Relaxed structures: P4/nmm SrTiN2(001) on I-43m Li3NbO4(100)

5 cells of SrTiN2(001) on 1 of Li3NbO4(100), with [2-10] along [001]; the film is strained by −3.6% and −3.6% in the plane and +3.4% along its normal. The learned potential PET-MAD placed the film on the substrate, for up to three pairs of terminations. DFT then relaxed up to 6 Å on each side of the interface, with the rest of the substrate held and the rest of the film rigid, and the same atoms of each slab alone.

The interface (60 Li, 60 N, 20 Nb, 80 O, 30 Sr and 30 Ti atoms), relaxed in r2SCAN+rVV10:
280
Lattice="8.3594 0 0 0 8.3594 0 0 0 56" pbc="T T F"
O 3.274 3.271 6.528
O 5.087 5.08 6.517
Li 3.192 0.909 6.615
Li 7.304 1.058 6.638
O 5.178 1.194 6.582
Li 0.918 3.193 6.619
O 7.164 3.179 6.583
O 1.199 5.178 6.585
Li 7.44 5.166 6.613
O 3.184 7.162 6.58
Li 1.058 7.301 6.642
Li 5.168 7.451 6.613
O 1.038 1.033 6.767
O 7.321 7.318 6.765
Nb 5.292 3.066 6.857
Nb 3.071 5.291 6.858
Nb 1.186 1.184 8.61
Nb 7.175 7.173 8.608
O 5.226 3.132 8.706
O 3.135 5.228 8.706
O 3.052 1.031 8.769
Li 5.063 0.999 8.789
O 7.407 0.953 8.836
O 1.033 3.051 8.768
Li 7.359 3.295 8.787
Li 1 5.065 8.786
O 7.325 5.308 8.768
O 5.309 7.326 8.768
O 0.954 7.404 8.836
Li 3.296 7.358 8.79
Li 3.157 3.155 8.956
Li 5.204 5.2 8.96
Li 5.197 3.16 10.721
Li 3.16 5.199 10.721
O 0.947 0.946 10.756
Li 3.287 1 10.808
O 5.316 1.031 10.833
O 7.328 3.043 10.832
Li 1.003 3.285 10.805
Li 7.357 5.072 10.808
O 1.031 5.316 10.834
O 3.044 7.327 10.834
Li 5.074 7.355 10.806
O 7.413 7.413 10.758
O 3.149 3.149 10.935
O 5.21 5.21 10.935
Nb 7.181 1.179 10.976
Nb 1.179 7.181 10.976
O 7.329 1.031 12.84
Nb 3.001 3.001 12.799
Nb 5.358 5.358 12.799
O 1.031 7.329 12.84
O 3.149 1.137 12.947
O 1.137 3.149 12.947
O 7.222 5.21 12.947
O 5.21 7.222 12.947
Li 5.191 0.886 12.967
O 5.133 3.227 13.024
Li 7.473 3.169 12.967
O 3.227 5.133 13.024
Li 0.886 5.191 12.967
Li 3.169 7.473 12.967
Li 1.011 1.011 13.091
Li 7.349 7.349 13.091
Li 7.349 1.011 14.864
O 3.227 3.227 14.93
O 5.133 5.133 14.93
Li 1.011 7.349 14.864
Li 3.169 0.886 14.988
O 5.21 1.137 15.008
O 7.222 3.149 15.008
Li 0.886 3.169 14.988
O 1.137 5.21 15.008
Li 7.473 5.191 14.988
O 3.149 7.222 15.008
Li 5.191 7.473 14.988
O 1.031 1.031 15.115
O 7.329 7.329 15.115
Nb 5.358 3.001 15.156
Nb 3.001 5.358 15.156
Nb 1.179 1.179 16.978
O 5.21 3.149 17.02
O 3.149 5.21 17.02
Nb 7.181 7.181 16.978
O 3.042 1.031 17.126
Li 5.066 1.011 17.146
O 1.031 3.042 17.126
Li 7.349 3.293 17.146
Li 1.011 5.066 17.146
O 7.329 5.317 17.126
Li 3.293 7.349 17.146
O 5.317 7.329 17.126
O 7.406 0.953 17.204
O 0.953 7.406 17.204
Li 3.169 3.169 17.271
Li 5.191 5.191 17.271
Li 5.191 3.169 19.043
Li 3.169 5.191 19.043
O 0.953 0.953 19.11
O 7.406 7.406 19.11
Li 3.293 1.011 19.168
O 5.317 1.031 19.188
O 7.329 3.042 19.188
Li 1.011 3.293 19.168
Li 7.349 5.066 19.168
O 1.031 5.317 19.188
O 3.042 7.329 19.188
Li 5.066 7.349 19.168
Nb 7.181 1.179 19.336
O 3.149 3.149 19.294
O 5.21 5.21 19.294
Nb 1.179 7.181 19.336
Nb 5.37 5.387 21.15
O 7.341 1.034 21.205
Nb 2.988 2.966 21.151
O 1.012 7.33 21.203
Li 5.212 0.877 21.344
O 3.147 1.116 21.314
O 1.138 3.124 21.322
Li 7.534 3.152 21.342
O 3.215 5.124 21.35
Li 0.819 5.198 21.326
O 7.22 5.229 21.32
O 5.216 7.241 21.312
Li 3.154 7.499 21.333
O 5.143 3.232 21.369
Li 7.351 7.401 21.527
Li 0.995 0.963 21.554
O 3.21 3.218 23.246
O 5.137 5.147 23.241
O 3.135 7.203 23.35
Li 3.062 0.851 23.424
O 5.223 1.164 23.382
Nb 5.447 3.02 23.422
O 7.308 3.146 23.408
O 1.042 5.242 23.379
Nb 2.903 5.346 23.39
Li 7.404 5.375 23.438
Li 5.247 7.515 23.395
Li 7.478 0.974 23.521
Li 0.961 2.938 23.481
Li 0.891 7.411 23.473
O 1.095 0.967 23.741
O 7.239 7.383 23.729
Li 3.18 3.103 25.12
Li 5.134 5.288 25.1
O 3.111 5.136 25.24
Li 5.099 1.18 25.338
O 5.21 3.254 25.266
Li 3.23 7.195 25.298
Li 7.529 3.344 25.404
Li 0.912 5.222 25.353
O 3.177 0.914 25.565
O 7.195 5.397 25.636
O 5.154 7.378 25.552
O 1.179 2.938 25.653
Nb 7.044 7.33 25.685
Nb 1.291 1.003 25.753
O 7.448 0.979 25.761
O 0.88 7.323 25.753
Sr 2.428 3.464 27.819
Sr 5.815 4.857 27.765
Sr 4.142 8.323 27.801
N 1.524 0.899 27.916
N 6.738 7.415 27.954
Sr 7.359 1.681 28.101
Sr 0.878 6.62 28.106
N 4.899 2.458 28.224
N 3.353 5.852 28.227
N 8.29 4.147 28.258
Ti 1.617 0.855 29.887
Ti 6.637 7.452 29.884
Ti 4.92 2.477 30.014
Ti 8.297 4.152 30.04
Ti 3.332 5.836 30.016
N 8.31 8.335 30.488
N 5.811 0.771 30.614
N 2.439 7.543 30.612
N 3.26 1.637 30.697
N 0.786 2.445 30.691
N 1.616 5.012 30.74
N 7.465 5.861 30.707
N 4.986 6.673 30.706
N 6.632 3.295 30.756
N 4.123 4.154 30.769
Ti 7.462 1.625 31.376
Ti 2.448 3.325 31.398
Ti 5.799 4.986 31.4
Ti 0.786 6.681 31.376
Ti 4.127 8.335 31.371
N 7.467 1.646 33.225
N 2.452 3.318 33.225
N 5.795 4.99 33.225
N 0.78 6.662 33.225
N 4.123 8.333 33.225
Sr 1.616 0.811 33.394
Sr 4.96 2.483 33.394
Sr 8.304 4.155 33.394
Sr 3.288 5.827 33.394
Sr 6.632 7.499 33.394
Sr 7.469 1.647 35.89
Sr 2.453 3.319 35.89
Sr 5.797 4.991 35.89
Sr 0.781 6.662 35.89
Sr 4.125 8.334 35.89
N 1.616 0.81 36.061
N 4.96 2.482 36.061
N 8.304 4.153 36.061
N 3.288 5.825 36.061
N 6.632 7.497 36.061
Ti 1.616 0.809 37.909
Ti 4.96 2.481 37.909
Ti 8.303 4.153 37.909
Ti 3.288 5.825 37.909
Ti 6.631 7.497 37.909
N 5.795 0.808 38.621
N 3.287 1.644 38.618
N 0.78 2.48 38.621
N 6.631 3.316 38.618
N 4.123 4.152 38.621
N 1.615 4.988 38.618
N 7.467 5.824 38.621
N 4.959 6.66 38.618
N 2.451 7.495 38.621
N 8.303 8.332 38.618
Ti 7.467 1.646 39.332
Ti 2.452 3.318 39.332
Ti 5.795 4.99 39.332
Ti 0.78 6.662 39.332
Ti 4.124 8.334 39.332
N 7.467 1.646 41.179
N 2.452 3.318 41.179
N 5.795 4.99 41.179
N 0.78 6.662 41.179
N 4.123 8.333 41.179
Sr 1.616 0.811 41.349
Sr 4.96 2.483 41.349
Sr 8.304 4.155 41.349
Sr 3.288 5.827 41.349
Sr 6.632 7.499 41.349
Sr 7.469 1.647 43.844
Sr 2.453 3.319 43.844
Sr 5.797 4.991 43.844
Sr 0.781 6.662 43.844
Sr 4.125 8.334 43.844
N 1.616 0.81 44.015
N 4.96 2.482 44.015
N 8.304 4.153 44.015
N 3.288 5.825 44.015
N 6.632 7.497 44.015
Ti 1.616 0.811 45.861
Ti 4.96 2.482 45.861
Ti 8.303 4.154 45.861
Ti 3.288 5.826 45.861
Ti 6.632 7.498 45.861
N 5.795 0.809 46.558
N 3.287 1.645 46.554
N 0.779 2.481 46.558
N 6.63 3.317 46.554
N 4.123 4.153 46.558
N 1.615 4.988 46.554
N 7.466 5.825 46.558
N 4.958 6.66 46.554
N 2.451 7.497 46.558
N 8.302 8.332 46.554
Ti 7.468 1.646 47.266
Ti 2.453 3.318 47.266
Ti 5.796 4.99 47.266
Ti 0.781 6.662 47.266
Ti 4.124 8.334 47.266
N 7.471 1.643 49.101
N 2.455 3.315 49.101
N 5.799 4.987 49.101
N 0.784 6.659 49.101
N 4.127 8.331 49.101
Sr 1.623 0.811 49.362
Sr 4.967 2.483 49.362
Sr 8.311 4.155 49.362
Sr 3.295 5.827 49.362
Sr 6.639 7.499 49.362

The strained slab of P4/nmm SrTiN2(001) alone (60 N, 30 Sr and 30 Ti atoms), relaxed in r2SCAN+rVV10:
120
Lattice="8.3594 0 0 0 8.3594 0 0 0 34.56" pbc="T T F"
Sr 7.445 1.649 6.605
Sr 2.429 3.321 6.605
Sr 5.773 4.993 6.605
Sr 0.757 6.664 6.605
Sr 4.101 8.336 6.605
N 1.593 0.813 6.804
N 4.937 2.485 6.804
N 8.281 4.157 6.804
N 3.265 5.829 6.804
N 6.609 7.5 6.804
Ti 1.593 0.813 8.636
Ti 4.937 2.485 8.636
Ti 8.281 4.157 8.636
Ti 3.265 5.829 8.636
Ti 6.609 7.5 8.636
N 5.773 0.813 9.344
N 3.265 1.649 9.344
N 0.757 2.485 9.344
N 6.609 3.321 9.344
N 4.101 4.157 9.344
N 1.593 4.993 9.344
N 7.445 5.829 9.344
N 4.937 6.665 9.344
N 2.429 7.5 9.344
N 8.281 8.336 9.344
Ti 7.445 1.649 10.049
Ti 2.429 3.321 10.049
Ti 5.773 4.993 10.049
Ti 0.757 6.665 10.049
Ti 4.101 8.337 10.049
N 7.444 1.649 11.89
N 2.429 3.321 11.89
N 5.773 4.993 11.89
N 0.757 6.665 11.89
N 4.101 8.336 11.89
Sr 1.594 0.814 12.059
Sr 4.938 2.486 12.059
Sr 8.281 4.158 12.059
Sr 3.266 5.83 12.059
Sr 6.609 7.502 12.059
Sr 7.446 1.65 14.555
Sr 2.43 3.322 14.555
Sr 5.774 4.994 14.555
Sr 0.758 6.665 14.555
Sr 4.102 8.337 14.555
N 1.593 0.812 14.726
N 4.937 2.484 14.726
N 8.281 4.156 14.726
N 3.265 5.828 14.726
N 6.609 7.5 14.726
Ti 1.593 0.812 16.574
Ti 4.937 2.484 16.574
Ti 8.281 4.156 16.574
Ti 3.265 5.828 16.574
Ti 6.609 7.5 16.574
N 5.772 0.811 17.286
N 3.265 1.647 17.284
N 0.757 2.483 17.286
N 6.609 3.319 17.284
N 4.101 4.154 17.286
N 1.593 4.991 17.284
N 7.444 5.826 17.286
N 4.937 6.663 17.284
N 2.429 7.498 17.286
N 8.28 8.335 17.284
Ti 7.445 1.649 17.997
Ti 2.429 3.321 17.997
Ti 5.773 4.993 17.997
Ti 0.757 6.665 17.997
Ti 4.101 8.336 17.997
N 7.444 1.649 19.845
N 2.429 3.321 19.845
N 5.773 4.993 19.845
N 0.757 6.665 19.845
N 4.101 8.336 19.845
Sr 1.594 0.814 20.014
Sr 4.938 2.486 20.014
Sr 8.281 4.158 20.014
Sr 3.266 5.83 20.014
Sr 6.609 7.502 20.014
Sr 7.446 1.65 22.509
Sr 2.43 3.322 22.509
Sr 5.774 4.994 22.509
Sr 0.758 6.665 22.509
Sr 4.102 8.337 22.509
N 1.593 0.812 22.68
N 4.937 2.484 22.68
N 8.281 4.156 22.68
N 3.265 5.828 22.68
N 6.609 7.5 22.68
Ti 1.593 0.813 24.526
Ti 4.937 2.485 24.526
Ti 8.281 4.157 24.526
Ti 3.265 5.829 24.526
Ti 6.609 7.501 24.526
N 5.772 0.812 25.223
N 3.264 1.648 25.219
N 0.756 2.484 25.223
N 6.608 3.319 25.219
N 4.1 4.156 25.223
N 1.592 4.991 25.219
N 7.444 5.828 25.223
N 4.936 6.663 25.219
N 2.428 7.5 25.223
N 8.28 8.335 25.219
Ti 7.445 1.649 25.931
Ti 2.43 3.321 25.931
Ti 5.774 4.993 25.931
Ti 0.758 6.665 25.931
Ti 4.102 8.336 25.931
N 7.448 1.646 27.766
N 2.433 3.318 27.766
N 5.777 4.99 27.766
N 0.761 6.662 27.766
N 4.105 8.334 27.766
Sr 1.6 0.814 28.027
Sr 4.944 2.486 28.027
Sr 8.288 4.158 28.027
Sr 3.272 5.83 28.027
Sr 6.616 7.502 28.027
